Relaxed structures: P63/mmc Pt2Si3(0001) on P-62m Pd2Si(10-10)

10 cells of Pt2Si3(0001) on 6 of Pd2Si(10-10), with [1-100] along [0001]; the film is strained by +3.3% and −0.6% in the plane and −0.8% along its normal. The learned potential PET-MAD placed the film on the substrate, for up to three pairs of terminations. DFT then relaxed up to 6 Å on each side of the interface, with the rest of the substrate held and the rest of the film rigid, and the same atoms of each slab alone.

The interface (108 Pd, 40 Pt and 114 Si atoms), relaxed in r2SCAN+rVV10:
262
Lattice="6.9835 0 0 0 19.3968 0 0 0 40.32" pbc="T T F"
Pd 1.746 1.715 6.767
Pd 5.237 1.715 6.767
Si 0.001 3.35 6.829
Si 3.493 3.35 6.829
Pd 1.746 8.18 6.767
Pd 5.237 8.18 6.767
Si 0.001 9.816 6.829
Si 3.493 9.816 6.829
Pd 1.746 14.646 6.767
Pd 5.237 14.646 6.767
Si 0.001 16.281 6.829
Si 3.493 16.281 6.829
Pd 0.002 5.903 7.091
Pd 3.494 5.903 7.091
Pd 0.002 12.369 7.091
Pd 3.494 12.369 7.091
Pd 0.002 18.834 7.091
Pd 3.494 18.834 7.091
Pd 1.746 4.128 8.268
Pd 5.238 4.128 8.268
Pd 1.746 10.594 8.268
Pd 5.238 10.594 8.268
Pd 1.746 17.06 8.268
Pd 5.238 17.06 8.268
Si 1.748 0.089 8.602
Si 5.239 0.089 8.602
Si 1.748 6.555 8.602
Si 5.239 6.555 8.602
Si 1.748 13.021 8.602
Si 5.239 13.021 8.602
Pd 0 2.016 9.016
Pd 3.491 2.016 9.016
Pd 0 8.481 9.016
Pd 3.491 8.481 9.016
Pd 0 14.947 9.016
Pd 3.491 14.947 9.016
Pd 0 5.158 10.197
Pd 3.492 5.158 10.197
Pd 0 11.624 10.197
Pd 3.492 11.624 10.197
Pd 0 18.089 10.197
Pd 3.492 18.089 10.197
Si 1.749 3.237 10.517
Si 5.241 3.237 10.517
Si 1.749 9.702 10.517
Si 5.241 9.702 10.517
Si 1.749 16.168 10.517
Si 5.241 16.168 10.517
Pd 1.746 0.843 10.872
Pd 5.237 0.843 10.872
Pd 1.746 7.308 10.872
Pd 5.237 7.308 10.872
Pd 1.746 13.774 10.872
Pd 5.237 13.774 10.872
Si 0 0 12.363
Si 3.492 0 12.363
Pd 0 2.544 12.363
Pd 3.492 2.544 12.363
Pd 1.746 4.753 12.363
Pd 5.238 4.753 12.363
Si 0 6.466 12.363
Si 3.492 6.466 12.363
Pd 0 9.009 12.363
Pd 3.492 9.009 12.363
Pd 1.746 11.219 12.363
Pd 5.238 11.219 12.363
Si 0 12.931 12.363
Si 3.492 12.931 12.363
Pd 0 15.475 12.363
Pd 3.492 15.475 12.363
Pd 1.746 17.684 12.363
Pd 5.238 17.684 12.363
Pd 1.746 0.856 13.846
Pd 5.238 0.856 13.846
Pd 1.746 7.322 13.846
Pd 5.238 7.322 13.846
Pd 1.746 13.787 13.846
Pd 5.238 13.787 13.846
Si 1.746 3.233 14.229
Si 5.238 3.233 14.229
Si 1.746 9.698 14.229
Si 5.238 9.698 14.229
Si 1.746 16.164 14.229
Si 5.238 16.164 14.229
Pd 0 5.194 14.566
Pd 3.492 5.194 14.566
Pd 0 11.659 14.566
Pd 3.492 11.659 14.566
Pd 0 18.125 14.566
Pd 3.492 18.125 14.566
Pd 0 1.961 15.759
Pd 3.492 1.961 15.759
Pd 0 8.427 15.759
Pd 3.492 8.427 15.759
Pd 0 14.892 15.759
Pd 3.492 14.892 15.759
Si 1.746 0 16.096
Si 5.238 0 16.096
Si 1.746 6.466 16.096
Si 5.238 6.466 16.096
Si 1.746 12.931 16.096
Si 5.238 12.931 16.096
Pd 1.746 4.089 16.479
Pd 5.238 4.089 16.479
Pd 1.746 10.555 16.479
Pd 5.238 10.555 16.479
Pd 1.746 17.02 16.479
Pd 5.238 17.02 16.479
Pd 1.722 1.541 17.945
Si 3.477 3.221 17.931
Pd 0.007 5.779 17.926
Pd 3.48 5.761 17.911
Pd 1.863 8.014 17.89
Pd 5.149 8.009 17.908
Si 0 9.646 17.876
Pd 6.969 12.201 17.943
Pd 5.339 14.448 17.926
Pd 1.653 14.455 17.937
Si 3.484 16.074 17.891
Pd 3.484 18.73 17.904
Pd 5.263 1.547 17.971
Si 0.011 3.3 18.034
Pd 3.505 12.213 18.012
Si 0.003 16.226 18.045
Si 3.512 9.787 18.052
Pd 0.002 18.687 18.069
Pd 5.081 16.939 19.435
Pd 5.126 4.098 19.488
Pd 1.602 10.496 19.521
Pd 1.892 16.956 19.495
Pd 1.857 4.125 19.562
Pd 5.445 10.454 19.629
Si 5.222 6.479 19.847
Pd 0.053 7.977 19.788
Si 1.633 12.99 19.834
Si 5.093 19.348 19.778
Si 1.784 19.362 19.811
Si 1.871 6.465 19.898
Si 5.388 12.968 19.878
Pd 3.531 14.605 19.933
Pd 3.447 1.794 20.127
Pd 0.075 1.987 20.144
Pd 3.486 8.353 20.135
Pd 6.969 14.903 20.257
Pd 3.49 11.93 20.94
Pd 6.904 18.234 20.994
Si 0.24 9.71 21.343
Pd 3.637 5.714 21.42
Pd 0.073 12.085 21.463
Pd 6.855 4.497 21.625
Pd 3.564 18.023 21.591
Si 4.824 3.218 21.727
Si 1.865 3.139 21.796
Si 5.38 16.352 21.802
Si 1.6 16.445 21.866
Pd 5.345 0.902 21.975
Pd 1.514 7.702 22.042
Pd 5.539 8.02 21.998
Si 3.825 9.825 21.978
Pd 1.633 0.736 22.072
Pd 5.02 13.986 22.145
Pd 2.016 14.107 22.058
Pt 0.023 2.344 23.649
Pt 3.437 4.01 23.6
Pt 3.543 11.846 23.633
Pt 3.547 15.858 23.609
Pt 0.076 17.561 23.59
Pt 6.955 6.163 23.722
Pt 0.065 9.904 23.691
Pt 3.557 0.266 23.84
Pt 3.504 8.034 23.774
Pt 0.07 13.749 23.817
Si 5.939 0.254 24.401
Si 2.31 6.054 24.379
Si 5.824 11.832 24.436
Si 2.272 2.136 24.518
Si 5.78 4.225 24.466
Si 5.789 8.045 24.549
Si 2.323 9.979 24.515
Si 2.431 13.839 24.485
Si 5.838 15.688 24.487
Si 2.354 17.741 24.473
Si 0.096 2.258 26.044
Si 3.571 4.148 26.004
Si 3.643 11.922 26.042
Si 3.633 15.814 26.025
Si 0.13 17.734 25.994
Si 0.111 6.081 26.092
Si 3.608 8.012 26.142
Si 0.129 9.952 26.11
Si 3.664 0.289 26.175
Si 0.174 13.851 26.156
Pt 5.987 0.283 26.911
Pt 2.424 2.223 26.939
Pt 5.886 4.158 26.925
Pt 2.417 6.067 26.904
Pt 2.459 9.994 26.932
Pt 5.952 11.905 26.911
Pt 2.497 13.874 26.933
Pt 5.946 15.812 26.92
Pt 2.447 17.729 26.917
Pt 5.938 8.022 26.96
Si 4.608 2.197 28.041
Si 1.137 8.044 28.039
Si 1.147 11.924 28.029
Si 4.653 13.848 28.046
Si 1.137 15.788 28.039
Si 4.633 17.742 28.025
Si 1.145 0.267 28.052
Si 1.081 4.154 28.053
Si 4.58 6.103 28.056
Si 4.625 9.982 28.055
Pt 5.237 0.278 29.593
Pt 1.745 2.217 29.593
Pt 5.237 4.157 29.593
Pt 1.745 6.097 29.593
Pt 5.237 8.036 29.593
Pt 1.745 9.976 29.593
Pt 5.237 11.916 29.593
Pt 1.745 13.855 29.593
Pt 5.237 15.795 29.593
Pt 1.745 17.735 29.593
Si 2.95 0.276 30.393
Si 6.442 2.216 30.393
Si 2.95 4.156 30.393
Si 6.442 6.095 30.393
Si 2.95 8.035 30.393
Si 6.442 9.975 30.393
Si 2.95 11.914 30.393
Si 6.442 13.854 30.393
Si 2.95 15.794 30.393
Si 6.442 17.733 30.393
Si 5.236 0.269 31.991
Si 1.744 2.209 31.991
Si 5.236 4.148 31.991
Si 1.744 6.088 31.991
Si 5.236 8.028 31.991
Si 1.744 9.967 31.991
Si 5.236 11.907 31.991
Si 1.744 13.847 31.991
Si 5.236 15.787 31.991
Si 1.744 17.726 31.991
Pt 2.951 0.267 32.893
Pt 6.442 2.207 32.893
Pt 2.951 4.147 32.893
Pt 6.442 6.086 32.893
Pt 2.951 8.026 32.893
Pt 6.442 9.966 32.893
Pt 2.951 11.905 32.893
Pt 6.442 13.845 32.893
Pt 2.951 15.785 32.893
Pt 6.442 17.724 32.893
Si 0.664 0.271 33.648
Si 4.156 2.211 33.648
Si 0.664 4.15 33.648
Si 4.156 6.09 33.648
Si 0.664 8.03 33.648
Si 4.156 9.97 33.648
Si 0.664 11.909 33.648
Si 4.156 13.849 33.648
Si 0.664 15.789 33.648
Si 4.156 17.728 33.648

The strained slab of P63/mmc Pt2Si3(0001) alone (40 Pt and 60 Si atoms), relaxed in r2SCAN+rVV10:
100
Lattice="6.9835 0 0 0 19.3968 0 0 0 23.04" pbc="T T F"
Pt 3.482 0.225 6.624
Pt 6.973 2.167 6.624
Pt 3.48 4.105 6.624
Pt 6.972 6.045 6.624
Pt 3.48 7.984 6.624
Pt 6.971 9.925 6.624
Pt 3.48 11.864 6.624
Pt 6.972 13.804 6.624
Pt 3.477 15.745 6.624
Pt 6.969 17.681 6.624
Si 5.778 0.227 7.229
Si 2.285 2.164 7.229
Si 5.776 4.106 7.229
Si 2.284 6.045 7.229
Si 5.776 7.985 7.229
Si 2.284 9.924 7.229
Si 5.776 11.865 7.229
Si 2.285 13.804 7.229
Si 5.773 15.741 7.229
Si 2.282 17.685 7.229
Si 3.601 0.225 8.963
Si 0.109 2.165 8.963
Si 3.601 4.104 8.963
Si 0.109 6.044 8.962
Si 3.6 7.984 8.963
Si 0.109 9.923 8.963
Si 3.6 11.863 8.963
Si 0.109 13.803 8.963
Si 3.6 15.743 8.962
Si 0.108 17.682 8.962
Pt 5.911 0.225 9.684
Pt 2.42 2.164 9.684
Pt 5.911 4.104 9.684
Pt 2.419 6.044 9.684
Pt 5.911 7.984 9.684
Pt 2.419 9.923 9.684
Pt 5.911 11.863 9.684
Pt 2.419 13.803 9.684
Pt 5.91 15.742 9.684
Pt 2.419 17.682 9.684
Si 1.094 0.227 10.843
Si 4.586 2.166 10.842
Si 1.094 4.106 10.842
Si 4.585 6.045 10.843
Si 1.094 7.985 10.842
Si 4.585 9.925 10.842
Si 1.094 11.864 10.842
Si 4.585 13.804 10.843
Si 1.093 15.744 10.842
Si 4.585 17.683 10.842
Pt 5.19 0.228 12.354
Pt 1.698 2.168 12.354
Pt 5.19 4.107 12.354
Pt 1.698 6.047 12.354
Pt 5.19 7.987 12.354
Pt 1.698 9.927 12.354
Pt 5.19 11.866 12.354
Pt 1.698 13.806 12.354
Pt 5.19 15.746 12.354
Pt 1.698 17.685 12.354
Si 2.904 0.227 13.153
Si 6.395 2.166 13.153
Si 2.904 4.106 13.153
Si 6.395 6.046 13.153
Si 2.904 7.985 13.153
Si 6.395 9.925 13.153
Si 2.904 11.865 13.153
Si 6.395 13.805 13.153
Si 2.904 15.744 13.153
Si 6.395 17.684 13.153
Si 5.189 0.219 14.751
Si 1.698 2.159 14.751
Si 5.189 4.099 14.751
Si 1.698 6.038 14.751
Si 5.189 7.978 14.751
Si 1.698 9.918 14.751
Si 5.189 11.858 14.751
Si 1.698 13.797 14.751
Si 5.189 15.737 14.751
Si 1.698 17.677 14.751
Pt 2.904 0.218 15.654
Pt 6.396 2.157 15.654
Pt 2.904 4.097 15.654
Pt 6.396 6.037 15.654
Pt 2.904 7.976 15.654
Pt 6.396 9.916 15.654
Pt 2.904 11.856 15.654
Pt 6.396 13.795 15.654
Pt 2.904 15.735 15.654
Pt 6.396 17.675 15.654
Si 0.617 0.222 16.409
Si 4.109 2.161 16.409
Si 0.617 4.101 16.409
Si 4.109 6.04 16.409
Si 0.617 7.98 16.409
Si 4.109 9.92 16.409
Si 0.617 11.86 16.409
Si 4.109 13.799 16.409
Si 0.617 15.739 16.409
Si 4.109 17.679 16.409

The interface (108 Pd, 40 Pt and 114 Si atoms), relaxed in r2SCAN+rVV10:
262
Lattice="6.9835 0 0 0 19.3968 0 0 0 40.32" pbc="T T F"
Pd 3.489 4.78 6.628
Pd 6.98 4.78 6.628
Pd 3.489 11.245 6.628
Pd 6.98 11.245 6.628
Pd 3.489 17.711 6.628
Pd 6.98 17.711 6.628
Si 1.745 3.169 6.888
Si 5.237 3.169 6.888
Si 1.745 9.635 6.888
Si 5.237 9.635 6.888
Si 1.745 16.101 6.888
Si 5.237 16.101 6.888
Pd 1.743 0.768 7.103
Pd 5.235 0.768 7.103
Pd 1.743 7.233 7.103
Pd 5.235 7.233 7.103
Pd 1.743 13.699 7.103
Pd 5.235 13.699 7.103
Pd 3.49 2.493 8.591
Pd 6.982 2.493 8.591
Si 3.489 6.455 8.57
Si 6.981 6.455 8.57
Pd 3.49 8.958 8.591
Pd 6.982 8.958 8.591
Si 3.489 12.921 8.57
Si 6.981 12.921 8.57
Pd 3.49 15.424 8.591
Pd 6.982 15.424 8.591
Si 3.489 19.387 8.57
Si 6.981 19.387 8.57
Pd 1.744 4.771 8.758
Pd 5.236 4.771 8.758
Pd 1.744 11.237 8.758
Pd 5.236 11.237 8.758
Pd 1.744 17.703 8.758
Pd 5.236 17.703 8.758
Pd 1.744 0.859 10.105
Pd 5.236 0.859 10.105
Pd 1.744 7.324 10.105
Pd 5.236 7.324 10.105
Pd 1.744 13.79 10.105
Pd 5.236 13.79 10.105
Si 1.753 3.208 10.529
Si 5.245 3.208 10.529
Si 1.753 9.674 10.529
Si 5.245 9.674 10.529
Si 1.753 16.139 10.529
Si 5.245 16.139 10.529
Pd -0.001 5.247 10.897
Pd 3.491 5.247 10.897
Pd -0.001 11.713 10.897
Pd 3.491 11.713 10.897
Pd -0.001 18.179 10.897
Pd 3.491 18.179 10.897
Pd 0 1.961 12.021
Pd 3.492 1.961 12.021
Pd 0 8.427 12.021
Pd 3.492 8.427 12.021
Pd 0 14.892 12.021
Pd 3.492 14.892 12.021
Si 1.746 0 12.358
Si 5.238 0 12.358
Si 1.746 6.466 12.358
Si 5.238 6.466 12.358
Si 1.746 12.931 12.358
Si 5.238 12.931 12.358
Pd 1.746 4.089 12.741
Pd 5.238 4.089 12.741
Pd 1.746 10.555 12.741
Pd 5.238 10.555 12.741
Pd 1.746 17.02 12.741
Pd 5.238 17.02 12.741
Pd 1.746 1.52 14.224
Pd 5.238 1.52 14.224
Si 0 3.233 14.224
Si 3.492 3.233 14.224
Pd 0 5.777 14.224
Pd 3.492 5.777 14.224
Pd 1.746 7.986 14.224
Pd 5.238 7.986 14.224
Si 0 9.698 14.224
Si 3.492 9.698 14.224
Pd 0 12.242 14.224
Pd 3.492 12.242 14.224
Pd 1.746 14.452 14.224
Pd 5.238 14.452 14.224
Si 0 16.164 14.224
Si 3.492 16.164 14.224
Pd 0 18.708 14.224
Pd 3.492 18.708 14.224
Pd 1.746 4.089 15.707
Pd 5.238 4.089 15.707
Pd 1.746 10.555 15.707
Pd 5.238 10.555 15.707
Pd 1.746 17.02 15.707
Pd 5.238 17.02 15.707
Si 1.746 0 16.09
Si 5.238 0 16.09
Si 1.746 6.466 16.09
Si 5.238 6.466 16.09
Si 1.746 12.931 16.09
Si 5.238 12.931 16.09
Pd 0 1.961 16.427
Pd 3.492 1.961 16.427
Pd 0 8.427 16.427
Pd 3.492 8.427 16.427
Pd 0 14.892 16.427
Pd 3.492 14.892 16.427
Pd 3.512 5.272 17.56
Pd 6.958 5.294 17.554
Pd 3.509 11.727 17.57
Pd 6.976 11.739 17.557
Pd 0.048 18.157 17.6
Pd 3.434 18.191 17.589
Si 1.734 3.202 17.892
Si 5.254 3.243 17.933
Si 1.763 9.688 17.908
Si 5.226 9.692 17.93
Si 5.247 16.143 17.895
Si 1.732 16.193 17.968
Pd 5.254 0.866 18.332
Pd 1.74 13.802 18.345
Pd 1.717 0.844 18.391
Pd 1.766 7.347 18.365
Pd 5.211 7.328 18.381
Pd 5.249 13.786 18.372
Pd 3.46 2.522 19.736
Pd 1.739 4.776 19.662
Pd 1.743 11.241 19.701
Pd 3.512 15.482 19.715
Pd 5.227 17.738 19.661
Pd 0.028 2.528 19.818
Pd 5.232 4.754 19.802
Si 6.967 6.448 19.84
Pd 6.953 8.992 19.798
Pd 5.256 11.231 19.762
Si 3.505 12.915 19.834
Pd 6.963 15.469 19.787
Si 3.495 6.47 19.893
Pd 3.521 8.996 19.885
Si 6.982 12.952 19.868
Pd 1.728 17.677 19.911
Si 0.008 19.389 19.901
Si 3.452 19.386 19.861
Pd 5.2 0.876 21.201
Pd 1.786 13.786 21.216
Pd 1.696 7.281 21.269
Si 1.817 3.118 21.412
Pd 5.273 7.198 21.373
Pd 5.196 13.718 21.389
Si 5.215 16.072 21.37
Pd 1.74 0.711 21.51
Si 1.686 9.634 21.486
Si 5.328 9.656 21.638
Si 5.2 3.207 21.654
Pd 0.168 4.84 21.938
Pd 3.297 4.975 21.933
Pd 3.498 11.315 21.892
Pd 0.019 11.484 21.92
Si 1.734 16.194 21.86
Pd 3.661 17.865 21.965
Pd 6.741 17.886 21.982
Pt 5.19 0.57 23.779
Pt 1.692 2.643 23.75
Pt 5.173 4.415 23.813
Pt 1.694 6.424 23.803
Pt 5.163 8.47 23.792
Pt 1.694 10.31 23.8
Pt 5.191 12.348 23.814
Pt 1.643 14.4 23.765
Pt 5.165 16.175 23.754
Pt 1.694 18.106 23.817
Si 0.524 0.676 24.491
Si 4.024 6.43 24.468
Si 0.495 8.369 24.542
Si 3.965 10.427 24.54
Si 0.547 12.332 24.467
Si 3.957 14.248 24.52
Si 3.969 2.486 24.559
Si 0.458 4.545 24.562
Si 0.412 16.249 24.6
Si 3.982 18.099 24.566
Si 1.752 14.251 26.141
Si 5.291 0.643 26.159
Si 1.768 2.623 26.161
Si 5.256 4.537 26.192
Si 1.786 6.49 26.173
Si 5.24 8.43 26.163
Si 1.769 10.368 26.185
Si 5.278 12.315 26.177
Si 5.247 16.176 26.175
Si 1.779 18.138 26.193
Pt 0.603 0.681 26.996
Pt 4.088 2.575 27.003
Pt 0.592 4.556 27.012
Pt 4.08 6.481 26.998
Pt 0.582 8.421 26.999
Pt 4.085 10.381 27.009
Pt 0.591 12.314 26.996
Pt 4.066 14.247 26.99
Pt 0.586 16.198 27.017
Pt 4.089 18.116 27.016
Si 2.759 0.662 28.134
Si 6.26 2.608 28.112
Si 2.773 4.536 28.11
Si 6.25 6.487 28.122
Si 2.774 8.428 28.088
Si 6.268 10.371 28.099
Si 2.759 12.306 28.117
Si 6.244 14.243 28.108
Si 2.75 16.185 28.136
Si 6.258 18.137 28.128
Pt 6.873 0.669 29.676
Pt 3.382 2.609 29.676
Pt 6.873 4.549 29.676
Pt 3.382 6.488 29.676
Pt 6.873 8.428 29.676
Pt 3.382 10.368 29.676
Pt 6.873 12.307 29.676
Pt 3.382 14.247 29.676
Pt 6.873 16.187 29.676
Pt 3.382 18.127 29.676
Si 4.587 0.668 30.476
Si 1.095 2.608 30.476
Si 4.587 4.547 30.476
Si 1.095 6.487 30.476
Si 4.587 8.427 30.476
Si 1.095 10.366 30.476
Si 4.587 12.306 30.476
Si 1.095 14.246 30.476
Si 4.587 16.185 30.476
Si 1.095 18.125 30.476
Si 6.873 0.661 32.074
Si 3.381 2.6 32.074
Si 6.873 4.54 32.074
Si 3.381 6.48 32.074
Si 6.873 8.419 32.074
Si 3.381 10.359 32.074
Si 6.873 12.299 32.074
Si 3.381 14.238 32.074
Si 6.873 16.178 32.074
Si 3.381 18.118 32.074
Pt 4.587 0.659 32.976
Pt 1.096 2.599 32.976
Pt 4.587 4.538 32.976
Pt 1.096 6.478 32.976
Pt 4.587 8.418 32.976
Pt 1.096 10.357 32.976
Pt 4.587 12.297 32.976
Pt 1.096 14.237 32.976
Pt 4.587 16.176 32.976
Pt 1.096 18.116 32.976
Si 2.301 0.663 33.731
Si 5.792 2.602 33.731
Si 2.301 4.542 33.731
Si 5.792 6.482 33.731
Si 2.301 8.421 33.731
Si 5.792 10.361 33.731
Si 2.301 12.301 33.731
Si 5.792 14.241 33.731
Si 2.301 16.18 33.731
Si 5.792 18.12 33.731

The interface (108 Pd, 40 Pt and 114 Si atoms), relaxed in r2SCAN+rVV10:
262
Lattice="6.9835 0 0 0 19.3968 0 0 0 40.32" pbc="T T F"
Pd 1.746 1.715 6.792
Pd 5.237 1.715 6.792
Pd 1.746 8.18 6.792
Pd 5.237 8.18 6.792
Pd 1.746 14.646 6.792
Pd 5.237 14.646 6.792
Si 0.001 3.35 6.854
Si 3.493 3.35 6.854
Si 0.001 9.816 6.854
Si 3.493 9.816 6.854
Si 0.001 16.281 6.854
Si 3.493 16.281 6.854
Pd 0.002 5.903 7.116
Pd 3.494 5.903 7.116
Pd 0.002 12.369 7.116
Pd 3.494 12.369 7.116
Pd 0.002 18.834 7.116
Pd 3.494 18.834 7.116
Pd 1.746 4.128 8.293
Pd 5.238 4.128 8.293
Pd 1.746 10.594 8.293
Pd 5.238 10.594 8.293
Pd 1.746 17.06 8.293
Pd 5.238 17.06 8.293
Si 1.748 0.089 8.627
Si 5.239 0.089 8.627
Si 1.748 6.555 8.627
Si 5.239 6.555 8.627
Si 1.748 13.021 8.627
Si 5.239 13.021 8.627
Pd 0 2.016 9.041
Pd 3.491 2.016 9.041
Pd 0 8.481 9.041
Pd 3.491 8.481 9.041
Pd 0 14.947 9.041
Pd 3.491 14.947 9.041
Pd 0 5.158 10.222
Pd 3.492 5.158 10.222
Pd 0 11.624 10.222
Pd 3.492 11.624 10.222
Pd 0 18.089 10.222
Pd 3.492 18.089 10.222
Si 1.749 3.237 10.541
Si 5.241 3.237 10.541
Si 1.749 9.702 10.541
Si 5.241 9.702 10.541
Si 1.749 16.168 10.541
Si 5.241 16.168 10.541
Pd 1.746 0.843 10.897
Pd 5.237 0.843 10.897
Pd 1.746 7.308 10.897
Pd 5.237 7.308 10.897
Pd 1.746 13.774 10.897
Pd 5.237 13.774 10.897
Si 0 0 12.388
Si 3.492 0 12.388
Pd 0 2.544 12.388
Pd 3.492 2.544 12.388
Pd 1.746 4.753 12.388
Pd 5.238 4.753 12.388
Si 0 6.466 12.388
Si 3.492 6.466 12.388
Pd 0 9.009 12.388
Pd 3.492 9.009 12.388
Pd 1.746 11.219 12.388
Pd 5.238 11.219 12.388
Si 0 12.931 12.388
Si 3.492 12.931 12.388
Pd 0 15.475 12.388
Pd 3.492 15.475 12.388
Pd 1.746 17.684 12.388
Pd 5.238 17.684 12.388
Pd 1.746 0.856 13.871
Pd 5.238 0.856 13.871
Pd 1.746 7.322 13.871
Pd 5.238 7.322 13.871
Pd 1.746 13.787 13.871
Pd 5.238 13.787 13.871
Si 1.746 3.233 14.254
Si 5.238 3.233 14.254
Si 1.746 9.698 14.254
Si 5.238 9.698 14.254
Si 1.746 16.164 14.254
Si 5.238 16.164 14.254
Pd 0 5.194 14.591
Pd 3.492 5.194 14.591
Pd 0 11.659 14.591
Pd 3.492 11.659 14.591
Pd 0 18.125 14.591
Pd 3.492 18.125 14.591
Pd 0 1.961 15.784
Pd 3.492 1.961 15.784
Pd 0 8.427 15.784
Pd 3.492 8.427 15.784
Pd 0 14.892 15.784
Pd 3.492 14.892 15.784
Si 1.746 0 16.121
Si 5.238 0 16.121
Si 1.746 6.466 16.121
Si 5.238 6.466 16.121
Si 1.746 12.931 16.121
Si 5.238 12.931 16.121
Pd 1.746 4.089 16.504
Pd 5.238 4.089 16.504
Pd 1.746 10.555 16.504
Pd 5.238 10.555 16.504
Pd 1.746 17.02 16.504
Pd 5.238 17.02 16.504
Pd 3.457 5.759 17.906
Si 6.965 9.637 17.916
Pd 6.951 12.257 17.901
Pd 5.274 14.483 17.945
Si 3.479 16.146 17.941
Pd 5.308 1.538 18.019
Pd 1.691 1.564 17.969
Si 3.477 3.19 17.952
Pd 1.849 8.011 17.975
Pd 5.173 7.97 18
Si 3.531 9.748 18.042
Pd 1.732 14.442 17.988
Si 0.027 16.165 18.01
Pd 0.018 18.676 18.016
Pd 3.475 18.751 17.951
Si 0.031 3.312 18.054
Pd 0.056 5.776 18.062
Pd 3.539 12.233 18.053
Pd 5.144 4.097 19.431
Pd 1.652 10.566 19.367
Pd 5.187 16.979 19.404
Pd 1.818 17.015 19.52
Pd 5.365 10.549 19.555
Pd 1.923 4.085 19.651
Si 1.663 19.379 19.745
Si 1.883 6.454 19.85
Si 5.308 12.924 19.765
Si 5.27 19.32 19.842
Si 5.306 6.493 19.915
Si 1.78 12.92 19.874
Pd 0.06 8.235 20.012
Pd 3.465 1.723 20.146
Pd 3.542 14.762 20.088
Pd 0.017 14.793 20.229
Pd 0.076 2.025 20.276
Pd 3.534 8.46 20.33
Pd 3.307 11.363 21.418
Si 4.965 3.134 21.545
Pd 6.87 4.904 21.455
Pd 3.722 5.508 21.47
Si 1.59 9.601 21.499
Pd 6.838 17.726 21.469
Pd 0.187 11.63 21.603
Si 5.196 15.946 21.635
Pd 3.662 17.789 21.647
Si 1.734 16.219 21.798
Si 1.743 3.041 21.868
Si 5.247 9.962 21.916
Pd 1.698 0.477 22.042
Pd 5.342 0.797 22.047
Pd 1.564 7.246 22.087
Pd 5.122 13.563 22.051
Pd 1.964 13.884 22.123
Pd 5.555 7.564 22.216
Si 3.568 7.234 23.465
Si 0.335 9.149 23.549
Si 0.1 13.158 23.538
Si 0.129 1.484 23.601
Si 3.749 3.53 23.562
Si 3.738 14.961 23.592
Si 3.573 19.133 23.59
Si 0.262 5.527 23.658
Si 3.777 11.265 23.7
Si 0.223 17.121 23.723
Pt 1.395 3.472 24.445
Pt 5.013 9.233 24.478
Pt 1.442 11.204 24.511
Pt 4.823 17.023 24.471
Pt 4.924 5.46 24.553
Pt 1.41 15.113 24.578
Pt 4.842 1.579 24.673
Pt 1.354 19.049 24.716
Pt 1.471 7.346 24.799
Pt 4.923 13.135 24.767
Si 6.139 3.496 25.415
Si 2.74 9.305 25.42
Si 6.172 11.189 25.442
Si 6.113 15.14 25.441
Si 2.586 17.078 25.436
Si 2.596 1.571 25.515
Si 2.657 5.366 25.466
Si 6.151 7.342 25.523
Si 2.598 13.176 25.473
Si 6.021 18.99 25.455
Si 4.899 17.055 26.948
Si 1.502 3.485 26.974
Si 5.016 5.431 27.014
Si 5.034 9.281 26.976
Si 1.499 11.23 26.971
Si 1.45 15.112 27.014
Si 4.947 1.566 27.081
Si 4.98 13.175 27.141
Si 1.425 19.003 27.108
Si 1.555 7.381 27.159
Pt 6.228 3.492 27.841
Pt 2.775 9.363 27.846
Pt 2.656 1.548 27.909
Pt 2.749 5.389 27.87
Pt 6.224 7.359 27.904
Pt 6.234 11.217 27.861
Pt 2.648 13.175 27.878
Pt 6.147 15.181 27.861
Pt 2.651 17.041 27.864
Pt 6.082 18.962 27.871
Si 0.29 1.545 29.235
Si 3.781 3.485 29.235
Si 0.29 5.425 29.235
Si 3.781 7.364 29.235
Si 0.29 9.304 29.235
Si 3.781 11.243 29.235
Si 0.29 13.183 29.235
Si 3.781 15.123 29.235
Si 0.29 17.063 29.235
Si 3.781 19.002 29.235
Pt 2.581 1.548 30.588
Pt 6.073 3.488 30.588
Pt 2.581 5.428 30.588
Pt 6.073 7.367 30.588
Pt 2.581 9.307 30.588
Pt 6.073 11.247 30.588
Pt 2.581 13.186 30.588
Pt 6.073 15.126 30.588
Pt 2.581 17.066 30.588
Pt 6.073 19.005 30.588
Si 4.866 1.548 31.291
Si 1.375 3.488 31.291
Si 4.866 5.427 31.291
Si 1.375 7.367 31.291
Si 4.866 9.307 31.291
Si 1.375 11.246 31.291
Si 4.866 13.186 31.291
Si 1.375 15.126 31.291
Si 4.866 17.066 31.291
Si 1.375 19.005 31.291
Si 2.575 1.543 33.067
Si 6.066 3.483 33.067
Si 2.575 5.423 33.067
Si 6.066 7.362 33.067
Si 2.575 9.302 33.067
Si 6.066 11.242 33.067
Si 2.575 13.181 33.067
Si 6.066 15.121 33.067
Si 2.575 17.061 33.067
Si 6.066 19 33.067
Pt 4.862 1.544 33.614
Pt 1.37 3.483 33.614
Pt 4.862 5.423 33.614
Pt 1.37 7.362 33.614
Pt 4.862 9.302 33.614
Pt 1.37 11.242 33.614
Pt 4.862 13.182 33.614
Pt 1.37 15.121 33.614
Pt 4.862 17.061 33.614
Pt 1.37 19.001 33.614
